Relaxed surfaces of Zr2SSe3 (Pm)

Miller indices refer to the conventional cell with roughly a = 6.5 Å, b = 3.7 Å, c = 6.0 Å, beta = 90.1°. A slab's termination, or an adsorbate's site, needn't be the most stable one. Unless it was free, the lattice is the bulk crystal's, which may come from another functional.

A (001) slab (3 S, 9 Se and 6 Zr atoms), relaxed in r2SCAN+rVV10 with the first 6 atoms held:
18
Lattice="3.7595 0 0 0 6.5091 0 0 0 30.426" pbc="T T F"
Se 1.88 5.396 13.627
Se 0 2.145 13.653
Zr 0 6.466 15.218
Zr 1.88 3.245 15.253
S 0 4.316 16.627
Se 1.88 1.053 16.799
Se 0 2.154 7.519
Se 1.88 5.414 7.498
Zr 1.88 3.257 9.116
Zr 0 6.48 9.089
S 0 4.327 10.493
Se 1.88 1.07 10.669
Se 0 2.126 19.783
Se 1.88 5.384 19.762
Zr 1.88 3.227 21.382
Zr 0 6.452 21.352
S 0 4.299 22.75
Se 1.88 1.041 22.939

A (010) slab (10 S, 30 Se and 20 Zr atoms), relaxed in r2SCAN+rVV10:
60
Lattice="6.1266 0 0 0.0287 13.0181 0 0 0 33.7974" pbc="T T F"
Se 1.04 11.918 7.132
Se 4.885 7.614 7.236
Zr 6.061 9.77 7.92
Se 1.516 2.139 9.227
S 4.664 4.415 9.385
Zr 0.333 12.952 9.448
Zr 5.778 6.538 9.457
Se 1.558 8.62 9.48
S 4.733 10.881 9.589
Zr 6.118 3.274 11.001
Se 4.65 1 11.141
Se 1.521 5.5 11.104
Se 1.742 11.883 11.32
Se 4.477 7.651 11.376
Zr 0.029 9.782 11.448
Se 1.602 2.191 13.086
S 4.764 4.32 13.103
Zr 0.026 6.419 13.148
Zr 0.058 0.051 13.157
Se 1.62 8.643 13.194
S 4.779 10.881 13.211
Zr 0.018 3.269 14.935
Se 4.587 1.082 15.002
Se 1.651 5.416 14.992
Se 4.604 7.588 15.035
Se 1.664 11.931 15.024
Zr 0.032 9.779 15.097
Se 1.617 2.162 16.876
S 4.774 4.349 16.865
Zr 0.065 6.49 16.894
Se 1.631 8.671 16.921
S 4.789 10.858 16.933
Zr 0.079 12.999 16.903
Zr 0.018 3.27 18.701
Se 4.59 1.079 18.762
Se 1.649 5.422 18.773
Se 4.601 7.591 18.795
Se 1.665 11.925 18.805
Zr 0.033 9.778 18.862
Se 1.606 2.134 20.604
S 4.765 4.372 20.586
Zr 0.073 6.56 20.641
Zr 0.041 12.928 20.65
Se 1.616 8.7 20.711
S 4.779 10.829 20.694
Zr 0.014 3.273 22.349
Se 4.462 1.142 22.421
Se 1.728 5.374 22.477
Se 4.664 7.509 22.656
Se 1.536 12.009 22.693
Zr 6.132 9.783 22.797
S 4.719 4.372 24.208
Zr 5.764 0.029 24.34
Se 1.543 2.111 24.318
Zr 0.318 6.443 24.35
S 4.679 10.924 24.412
Se 1.53 8.648 24.57
Zr 6.047 3.261 25.877
Se 4.87 1.105 26.561
Se 1.026 5.409 26.666

A (102) slab (5 S, 15 Se and 10 Zr atoms), relaxed in r2SCAN+rVV10 with the first 13 atoms held:
30
Lattice="3.7595 0 0 0 14.3755 0 0 0 29.4074" pbc="T T F"
S 0 9.724 12.039
Zr 0 5.18 12.622
Se 0 0.604 13.048
Se 1.88 6.846 13.585
Zr 1.88 2.281 14.026
Se 1.88 12.021 14.412
S 0 3.836 14.813
Zr 0 13.667 15.396
Se 0 9.091 15.822
Se 1.88 0.958 16.359
Zr 1.88 10.768 16.8
Se 1.88 6.133 17.186
S 0 12.323 17.587
Se 0 12.516 7.595
Zr 1.88 14.131 8.811
Se 1.88 9.423 8.851
S 0 1.302 9.087
Zr 0 11.047 9.807
Se 0 6.492 10.273
Se 1.88 12.679 10.935
Zr 1.88 8.164 11.264
Se 1.88 3.539 11.641
Zr 0 7.785 18.157
Se 0 3.232 18.462
Se 1.88 9.443 19.141
Zr 1.88 4.888 19.596
Se 1.88 0.09 20.311
S 0 6.416 20.359
Zr 0 1.819 20.608
Se 1.88 3.423 21.807

A (10-1) slab (4 S, 12 Se and 8 Zr atoms), relaxed in r2SCAN+rVV10 with the first 14 atoms held:
24
Lattice="3.7595 0 0 0 8.9487 0 0 0 34.2728" pbc="T T F"
Se 1.88 0.843 11.956
S 0 6.95 13.404
Zr 0 0.533 13.849
Se 0 3.199 14.206
Se 1.88 0.25 15.752
Zr 1.88 2.906 16.125
Se 1.88 5.587 16.413
S 0 2.745 17.86
Zr 0 5.277 18.305
Se 0 7.943 18.662
Se 1.88 4.994 20.209
Zr 1.88 7.65 20.581
Se 1.88 1.383 20.869
S 0 7.49 22.317
Se 1.88 4.347 7.68
Zr 0 4.89 9.335
Se 0 7.447 9.711
Se 1.88 4.485 11.299
Zr 1.88 7.092 11.687
Zr 0 1.095 22.74
Se 0 3.702 23.198
Se 1.88 0.68 24.69
Zr 1.88 3.222 25.169
S 0 3.631 26.673
